Relaxed surfaces of Sc4CN (P2/m)

Miller indices refer to the conventional cell with roughly a = 5.5 Å, b = 3.3 Å, c = 5.7 Å, beta = 90.7°. A slab's termination, or an adsorbate's site, needn't be the most stable one. Unless it was free, the lattice is the bulk crystal's, which may come from another functional.

A (100) slab (2 C, 2 N and 8 Sc atoms), relaxed in r2SCAN:
12
Lattice="3.2807 0 0 0 5.6718 0 0 0 22.8509" pbc="T T F"
Sc 0 1.906 7.519
Sc 1.64 4.702 7.486
N 1.64 2.833 8.687
C 0 5.669 8.661
Sc 0 3.77 9.938
Sc 1.64 0.954 9.951
Sc 0 1.908 12.913
Sc 1.64 4.724 12.9
C 0 0.009 14.19
N 1.64 2.845 14.163
Sc 0 3.772 15.331
Sc 1.64 0.976 15.364

A (101) slab (3 C, 3 N and 12 Sc atoms, net moment 0.3 μB), relaxed in r2SCAN with the first 6 atoms held:
18
Lattice="3.2807 0 0 0 7.8852 0 0 0 25.1959" pbc="T T F"
Sc 1.64 6.333 11.386
C 0 0 11.612
Sc 1.64 1.552 11.838
Sc 0 4.324 13.349
N 1.64 5.843 13.579
Sc 0 7.363 13.81
Sc 1.64 2.568 7.52
C 0 4.08 7.744
Sc 1.64 5.579 7.891
Sc 0 0.512 9.433
N 1.64 2.029 9.628
Sc 0 3.576 9.907
Sc 1.64 2.233 15.26
C 0 3.819 15.562
Sc 1.64 5.353 15.768
Sc 0 0.298 17.182
N 1.64 1.719 17.451
Sc 0 3.223 17.648

A (20-1) slab (5 C, 5 N and 20 Sc atoms, net moment 0.6 μB), relaxed in r2SCAN with the first 14 atoms held:
30
Lattice="3.2807 0 0 0 12.5887 0 0 0 29.0324" pbc="T T F"
Sc 1.64 5.435 11.722
Sc 0 12.46 12.38
C 0 10.216 12.653
Sc 0 7.973 12.925
Sc 1.64 2.409 13.584
N 1.64 0.182 13.885
Sc 1.64 10.543 14.187
Sc 0 4.979 14.845
C 0 2.736 15.118
Sc 0 0.492 15.391
Sc 1.64 7.517 16.049
N 1.64 5.29 16.351
Sc 1.64 3.062 16.652
Sc 0 10.087 17.311
Sc 0 2.248 7.609
Sc 1.64 4.794 8.664
N 1.64 2.616 8.887
Sc 0 7.349 9.944
C 0 5.129 10.141
Sc 0 2.851 10.473
Sc 1.64 9.883 11.141
N 1.64 7.674 11.399
C 0 7.818 17.626
Sc 0 5.604 17.826
Sc 1.64 0.038 18.53
N 1.64 10.378 18.847
Sc 1.64 8.17 19.102
C 0 0.261 20.145
Sc 0 10.686 20.302
Sc 1.64 0.689 21.448

A (11-1) slab (5 C, 5 N and 20 Sc atoms), relaxed in r2SCAN:
30
Lattice="6.3796 0 0 -1.6925 6.3299 0 0 0 25.5517" pbc="T T F"
Sc 1.04 1.988 7.595
Sc 0.206 5.119 7.568
C 0.099 0.01 7.803
N -0.753 3.202 7.855
Sc 4.568 1.224 8.024
Sc 3.724 4.366 8.058
Sc 0.251 0.053 10.039
Sc -0.608 3.243 10.046
C 4.708 1.249 10.253
N 3.859 4.418 10.255
Sc 2.81 2.456 10.505
Sc 1.974 5.599 10.516
Sc 4.903 1.29 12.525
Sc 4.042 4.484 12.511
C 3.005 2.498 12.776
N 2.159 5.663 12.776
Sc 1.969 0.513 13.041
Sc 1.108 3.707 13.027
Sc 3.201 2.54 15.047
Sc 2.344 5.728 15.035
N 2.152 0.579 15.297
C 1.303 3.748 15.299
Sc 0.24 1.754 15.505
Sc -0.619 4.944 15.512
Sc 2.286 0.63 17.494
Sc 1.443 3.773 17.527
N 0.384 1.795 17.697
C -0.468 4.987 17.749
Sc 4.97 3.009 17.957
Sc 4.112 6.208 17.983
